Relaxed structures from a DFT study of an O vacancy near the interface of amorphous HfO2 on amorphous InGaZnO4

They can include metastable forms and reference structures, such as a clean host or a free molecule. Learned potentials proposed many of the starting structures, and made any amorphous part.

A reaction's end (Ga20H2Hf40In20O159Zn20), relaxed in r2SCAN:
261
Lattice="11 0 0 0 11 0 0 0 26.3517" pbc="T T T"
O 7.924 1.125 0.098
O 5.98 8.582 0.181
In 1.722 9.316 0.22
O 4.37 5.752 0.428
H 5.148 0.451 0.576
O 3.462 8.315 0.646
Ga 0.859 4.351 0.704
O 10.346 5.583 0.83
In 9.636 2.139 0.978
H 4.572 0.575 1.058
O 0.257 7.939 1.096
Zn 5.263 2.733 1.202
O 7.647 9.857 1.492
O 7.218 5.498 1.742
Zn 7.016 7.576 1.663
O 0.768 10.301 1.817
In 1.867 1.067 1.921
O 0.706 2.836 1.948
In 4.838 9.459 1.929
In 9.725 9.585 1.903
O 1.83 5.357 1.991
Zn 7.336 0.706 2.099
O 3.656 2.202 2.165
Ga 9.044 5.554 2.239
In 3.681 6.522 2.272
O 8.835 7.533 2.283
O 6.644 2.494 2.463
Ga 0.718 6.814 2.497
O 9.318 0.799 2.652
O 9.239 3.688 2.668
O 5.402 7.684 2.834
O 3.239 10.497 2.763
Zn 2.947 3.756 3.012
O 2.072 7.865 3.098
Zn 6.386 4.349 3.177
O 5.859 10.864 3.31
O 4.538 4.837 3.441
O 10.478 5.985 3.617
Ga 1.627 9.639 3.588
Zn 4.269 0.976 3.709
In 0.111 3.885 3.816
O 10.436 9.284 3.934
Zn 8.262 2.521 4.021
O 1.255 0.632 4.068
O 7.67 6.011 4.544
In 9.161 7.629 4.55
In 10.226 0.368 4.636
O 1.977 4.034 4.64
Ga 6.848 10.438 4.812
In 5.802 7.254 4.864
O 7.337 8.715 4.919
O 3.679 6.783 4.951
O 6.803 3.364 5.064
O 8.178 0.732 5.211
O 10.178 2.654 5.198
O 3.745 1.783 5.357
O 2.148 9.471 5.408
In 3.699 4.772 5.618
Ga 7.299 4.884 5.975
In 2.052 0.653 6.104
Zn 5.414 2.235 6.093
Ga 3.004 8.006 6.109
O 5.959 0.124 6.283
O 5.665 5.652 6.38
O 9.929 7.551 6.505
O 0.008 10.749 6.512
O 4.784 8.476 6.684
Zn 0.407 8.819 6.834
Ga 10.638 3.09 6.961
Ga 7.739 1 7.095
O 0.099 4.804 7.427
O 1.841 7.467 7.411
Ga 4.891 10.16 7.45
O 8.37 4.928 7.457
O 1 1.951 7.619
O 3.284 4.505 7.642
Ga 9.793 6.134 7.627
O 6.463 2.264 7.711
O 3.159 10.739 7.716
O 9.193 2.192 7.77
Zn 5.542 7.003 7.795
O 8.477 10.6 8.039
Zn 1.76 5.64 8.118
In 10.405 0.426 8.464
O 7.21 7.285 8.717
In 7.797 3.481 8.95
O 0.598 9.559 8.867
O 5.761 10.416 9.027
Zn 2.023 2.3 9.182
Ga 4.202 4.535 9.317
O 4.513 6.454 9.313
In 7.577 9.213 9.272
Ga 2.39 10.012 9.262
Zn 5.495 1.387 9.438
O 10.287 6.7 9.367
O 3.936 2.667 9.582
O 3.648 8.909 10.011
O 6.088 4.482 10.068
Ga 10.906 8.364 10.113
O 2.405 5.406 10.159
O 2.156 0.473 10.306
O 7.162 1.971 10.287
O 10.067 0.957 10.441
O 9.036 3.981 10.594
In 6.345 6.6 10.579
Ga 3.155 7.153 10.581
O 9.274 9.053 10.64
Ga 9.644 5.703 10.798
O 1.333 2.753 10.976
O 1.403 7.916 11.112
O 6.492 8.78 11.12
Ga 4.918 9.841 11.112
In 8.26 0.611 11.35
O 5.087 0.66 11.328
Zn 0.634 0.614 11.56
In 3.4 1.819 11.582
Zn 6.725 3.317 11.72
Ga 1.708 4.405 11.663
O 8.191 6.428 11.655
O 0 5.214 11.939
O 4.556 6.752 11.932
O 3.505 3.898 12.162
In 9.84 3.205 12.423
In 8.565 8.436 12.572
O 0.293 9.963 12.587
O 4.206 9.401 12.781
O 7.904 2.146 12.898
Ga 4.468 5.209 12.898
Ga 1.049 8.331 12.982
O 8.112 10.5 13.068
O 10.765 1.56 13.226
O 6.194 4.515 13.186
O 2.657 1.007 13.346
O 10.387 7.484 13.389
Zn 5.49 8.201 13.442
O 2.004 6.681 13.469
O 1.195 3.919 13.609
Zn 7.769 5.788 13.713
O 7.199 7.614 13.869
Zn 10.211 10.721 13.925
O 9.379 4.579 13.999
Hf 0.212 5.711 14.126
Zn 3.277 10.307 14.15
Hf 1.422 2.114 14.448
Hf 7.427 0.97 14.629
O 4.247 5.488 14.735
O 1.841 8.843 14.754
O 5.657 2.249 15.068
Hf 2.981 7.103 15.264
O 4.694 8.194 15.3
Hf 5.68 4.227 15.387
O 8.965 10.882 15.425
O 0.668 0.316 15.535
O 8.435 2.359 15.732
O 7.338 5.219 15.715
O 6.085 10.824 15.716
O 2.879 2.601 15.841
O 0.101 2.799 15.937
O 1.641 5.625 15.851
O 10.191 6.013 15.92
O 3.358 10.71 16.059
Hf 9.184 4.266 16.194
Hf 4.511 1.254 16.502
Hf 10.012 1.157 16.581
Hf 5.824 9.031 16.727
Hf 1.285 9.721 16.68
O 7.501 8.038 16.918
O 2.39 7.833 17.132
O 10.791 8.251 17.13
O 5.379 4.275 17.332
Hf 1.75 3.348 17.449
Hf 0.589 6.402 17.444
O 10.866 4.329 17.663
O 10.445 10.589 17.834
O 5.074 7.392 17.882
O 5.849 1.47 18.024
O 8.296 4.594 17.98
Hf 6.733 6.094 18.106
Hf 9.022 8.747 18.117
O 3.461 2.276 18.249
O 9.313 1.968 18.317
O 2.223 10.242 18.326
O 5.08 9.912 18.489
O 1.017 1.955 18.621
O 2.102 5.128 18.556
O 7.933 10.388 18.567
Hf 3.522 8.485 18.939
Hf 5.207 3.209 19.123
O 8.109 7.161 19.18
Hf 9.793 3.772 19.301
O 10.569 6.101 19.329
Hf 9.631 0.405 19.639
Hf 2.54 0.833 19.632
Hf 6.283 0.236 19.713
O 5.829 5.292 19.685
O 1.642 7.742 19.651
O 9.952 8.911 19.971
O 6.804 2.479 20.186
O 4.536 1.267 20.339
Hf 1.373 5.735 20.362
O 0.482 0.159 20.596
O 8.613 4.746 20.58
O 4.238 7.581 20.606
O 2.972 9.895 20.564
O 0.416 4.003 20.711
O 9.641 2.195 20.786
O 4.125 3.833 20.752
O 8.07 0.159 20.929
Hf 9.241 6.673 20.887
Hf 0.797 9.101 20.968
O 2.252 1.973 21.341
O 5.962 9.886 21.409
Hf 4.681 5.712 21.545
O 0.143 7.024 21.739
Hf 0.363 2.208 21.837
Hf 7.533 3.463 21.759
O 7.878 7.808 21.849
O 2.543 5.934 21.973
Hf 4.174 9.146 22.154
Hf 4.098 2.362 22.252
O 6.503 5.138 22.289
Hf 7.873 9.759 22.372
O 2.049 8.693 22.556
O 9.992 9.565 22.567
O 4.041 0.204 22.724
O 6.113 2.325 22.938
O 8.944 5.64 22.879
O 5.082 7.35 23.009
O 4.151 4.296 23.19
O 8.657 2.844 23.327
O 0.578 0.793 23.423
Hf 1.508 6.976 23.417
O 0.349 3.373 23.489
Hf 7.225 6.706 23.517
O 8.37 0.059 24.063
O 7.148 8.747 24.121
O 3.144 2.098 24.157
Hf 9.659 4.406 24.338
Hf 10.375 10.406 24.348
O 3.926 9.245 24.406
O 0.088 6.013 24.576
Hf 3.973 0.238 24.66
Hf 7.207 2.081 24.713
O 2.959 6.394 24.686
O 0.608 8.643 24.845
O 5.865 5.912 24.888
Hf 1.151 2.078 24.961
O 5.899 0.349 25.125
Hf 3.957 4.447 25.15
O 8.445 6.426 25.271
Hf 4.572 7.486 25.308
O 8.121 3.719 25.568
O 5.479 3.119 25.721
Hf 7.396 9.994 25.769
O 10.803 0.786 25.891
O 10.695 3.338 25.907
O 2.228 3.714 25.948
Hf 10.171 7.258 25.862
O 9.342 9.237 25.887
O 2.427 0.367 26.069
Zn 6.936 5.083 26.259

A reaction's end (Ga20H2Hf40In20O159Zn20), relaxed in r2SCAN:
261
Lattice="11 0 0 0 11 0 0 0 26.3517" pbc="T T T"
O 7.982 1.072 0.055
O 6.057 8.413 0.077
In 1.75 9.31 0.242
H 4.263 10.284 0.206
O 4.423 5.63 0.437
O 3.361 8.091 0.603
Ga 0.866 4.332 0.715
O 10.393 5.611 0.877
In 9.604 2.132 0.961
H 5.576 0.617 1.125
Zn 5.278 2.229 1.121
O 0.197 7.986 1.123
O 7.64 9.792 1.471
Zn 6.994 7.567 1.612
O 7.207 5.506 1.702
In 4.855 9.636 1.752
O 0.762 10.318 1.838
In 1.908 1.062 1.917
In 9.705 9.581 1.884
Zn 7.193 0.658 1.992
O 0.717 2.822 1.972
O 1.842 5.356 1.995
O 3.652 2.209 2.241
Ga 9.021 5.546 2.231
In 3.66 6.604 2.173
O 8.799 7.504 2.341
O 6.708 2.571 2.457
Ga 0.674 6.797 2.47
O 9.234 0.833 2.667
O 9.259 3.701 2.668
O 5.345 7.818 2.765
O 3.216 10.473 2.83
Zn 2.978 3.829 2.943
Zn 6.272 4.348 3.016
O 2.006 7.854 3.119
O 5.866 10.854 3.429
O 4.529 4.95 3.498
O 10.477 5.969 3.644
Ga 1.621 9.636 3.583
Zn 4.26 0.943 3.728
In 0.119 3.878 3.797
Zn 8.151 2.487 3.891
O 10.361 9.316 3.943
O 1.23 0.645 4.096
O 7.638 6.003 4.527
In 9.131 7.622 4.528
In 10.197 0.404 4.605
O 2.002 4.036 4.614
In 5.771 7.242 4.748
Ga 6.858 10.407 4.872
O 3.665 6.872 4.975
O 7.305 8.673 5.011
O 6.785 3.307 5.113
O 10.209 2.667 5.204
O 8.181 0.713 5.255
O 3.75 1.741 5.402
O 2.064 9.469 5.445
In 3.65 4.868 5.585
Ga 7.257 4.867 5.933
In 2.022 0.657 6.095
Zn 5.425 2.2 6.093
Ga 2.998 8.059 6.157
O 5.633 5.665 6.339
O 5.988 0.122 6.356
O 9.92 7.547 6.483
O 10.963 10.778 6.509
O 4.758 8.517 6.732
Zn 0.385 8.836 6.779
Ga 10.634 3.093 6.951
Ga 7.732 1.016 7.105
O 0.078 4.805 7.439
O 8.34 4.939 7.422
O 1.82 7.474 7.427
Ga 4.876 10.186 7.492
O 0.999 1.961 7.614
O 3.276 4.524 7.598
Ga 9.768 6.136 7.606
O 6.453 2.275 7.739
Zn 5.55 7.016 7.748
O 3.136 10.757 7.717
O 9.19 2.207 7.774
Zn 1.741 5.648 8.116
O 8.455 10.632 8.091
In 10.399 0.431 8.451
O 7.201 7.297 8.696
O 0.585 9.571 8.848
In 7.798 3.495 8.94
O 5.74 10.436 9.073
Zn 2.018 2.307 9.175
Ga 4.199 4.556 9.278
O 4.511 6.464 9.273
O 10.261 6.712 9.344
In 7.559 9.217 9.272
Ga 2.369 10.021 9.261
Zn 5.501 1.424 9.459
O 3.928 2.699 9.563
O 6.094 4.493 10.025
O 3.636 8.924 9.997
O 2.4 5.418 10.122
Ga 10.893 8.372 10.09
O 2.148 0.491 10.292
O 7.183 1.979 10.293
O 10.099 0.959 10.42
O 9.038 3.99 10.582
In 6.331 6.609 10.562
Ga 3.153 7.164 10.551
O 9.264 9.064 10.618
Ga 9.634 5.716 10.786
O 1.332 2.784 10.954
O 1.391 7.92 11.079
O 6.479 8.783 11.098
Ga 4.918 9.868 11.093
O 5.059 0.696 11.324
In 8.318 0.656 11.364
Zn 0.65 0.611 11.571
In 3.381 1.854 11.581
Ga 1.702 4.435 11.649
O 8.181 6.448 11.625
Zn 6.753 3.333 11.718
O 0 5.24 11.914
O 4.544 6.758 11.893
O 3.485 3.928 12.157
In 9.874 3.233 12.433
In 8.569 8.45 12.562
O 0.264 9.943 12.553
O 4.215 9.424 12.764
O 7.932 2.169 12.893
Ga 4.464 5.233 12.891
Ga 1.048 8.322 12.965
O 8.049 10.502 13.021
O 6.187 4.53 13.148
O 10.764 1.548 13.192
O 2.62 1.004 13.314
O 2.005 6.678 13.436
O 10.379 7.489 13.375
Zn 5.5 8.247 13.455
O 1.149 3.908 13.59
Zn 7.757 5.793 13.723
O 7.199 7.621 13.846
Zn 10.266 10.71 13.949
O 9.376 4.596 13.979
Hf 0.209 5.722 14.13
Zn 3.273 10.316 14.143
Hf 1.415 2.113 14.461
Hf 7.412 0.958 14.613
O 4.253 5.502 14.722
O 1.842 8.846 14.724
O 5.643 2.24 15.045
Hf 2.983 7.121 15.253
O 4.698 8.21 15.296
Hf 5.667 4.217 15.39
O 8.958 10.864 15.379
O 0.658 0.303 15.504
O 8.415 2.341 15.721
O 7.334 5.194 15.687
O 6.083 10.813 15.707
O 2.869 2.606 15.834
O 1.634 5.647 15.817
O 0.072 2.776 15.923
O 10.185 6.001 15.916
O 3.337 10.726 16.042
Hf 9.188 4.246 16.189
Hf 4.519 1.246 16.507
Hf 9.988 1.135 16.567
Hf 5.844 9.013 16.746
Hf 1.294 9.721 16.695
O 7.515 8.009 16.909
O 2.399 7.837 17.118
O 10.802 8.238 17.119
O 5.373 4.236 17.32
Hf 0.597 6.392 17.442
Hf 1.761 3.328 17.472
O 10.881 4.314 17.646
O 10.477 10.58 17.802
O 5.088 7.37 17.871
O 5.853 1.44 18.019
O 8.304 4.572 17.957
Hf 6.748 6.075 18.117
Hf 9.033 8.719 18.121
O 3.467 2.248 18.249
O 9.32 1.94 18.306
O 2.241 10.239 18.328
O 2.114 5.118 18.538
O 5.094 9.886 18.489
O 7.947 10.364 18.533
O 1.018 1.957 18.649
Hf 3.538 8.465 18.966
Hf 5.222 3.177 19.136
O 8.123 7.139 19.181
Hf 9.821 3.732 19.293
O 10.578 6.093 19.311
Hf 9.672 0.371 19.636
O 1.646 7.731 19.646
Hf 6.306 0.213 19.722
Hf 2.555 0.808 19.665
O 5.835 5.261 19.672
O 9.968 8.947 19.952
O 6.827 2.442 20.174
O 4.55 1.223 20.349
Hf 1.387 5.73 20.359
O 8.619 4.702 20.541
O 0.519 0.137 20.594
O 4.248 7.545 20.607
O 2.991 9.877 20.578
O 0.425 3.998 20.7
O 9.675 2.164 20.779
O 4.159 3.782 20.765
O 8.101 0.131 20.902
Hf 9.255 6.606 20.898
Hf 0.798 9.085 20.999
O 2.272 1.956 21.371
O 5.988 9.865 21.407
Hf 4.697 5.67 21.556
O 0.158 6.982 21.733
Hf 7.555 3.431 21.76
O 7.91 7.761 21.832
Hf 0.383 2.212 21.861
O 2.558 5.886 21.964
Hf 4.19 9.139 22.194
Hf 4.13 2.3 22.297
O 6.528 5.109 22.269
Hf 7.913 9.714 22.343
O 10.057 9.53 22.547
O 2.07 8.639 22.553
O 4.051 0.164 22.798
O 8.963 5.583 22.845
O 6.154 2.305 22.911
O 5.101 7.311 23.012
O 4.177 4.243 23.184
O 8.69 2.828 23.328
O 0.599 0.783 23.428
Hf 1.545 6.921 23.424
O 0.374 3.372 23.502
Hf 7.245 6.666 23.529
O 8.41 0.019 24.016
O 7.204 8.718 24.068
O 3.226 2.094 24.242
Hf 10.387 10.394 24.347
Hf 9.66 4.402 24.357
O 3.923 9.171 24.396
O 0.117 5.989 24.584
Hf 7.249 2.032 24.696
O 2.974 6.268 24.667
Hf 4.003 0.174 24.787
O 5.89 5.841 24.864
O 0.636 8.628 24.864
O 5.967 0.331 25.005
Hf 1.16 2.049 24.989
Hf 3.965 4.333 25.149
O 8.512 6.383 25.223
Hf 4.573 7.4 25.296
O 8.154 3.68 25.599
Hf 7.371 9.947 25.728
O 5.552 3.089 25.759
Hf 10.193 7.257 25.842
O 10.757 0.786 25.879
O 10.707 3.336 25.93
O 9.338 9.217 25.864
O 2.234 3.664 25.994
O 2.311 0.431 26.067
Zn 6.771 4.879 26.297
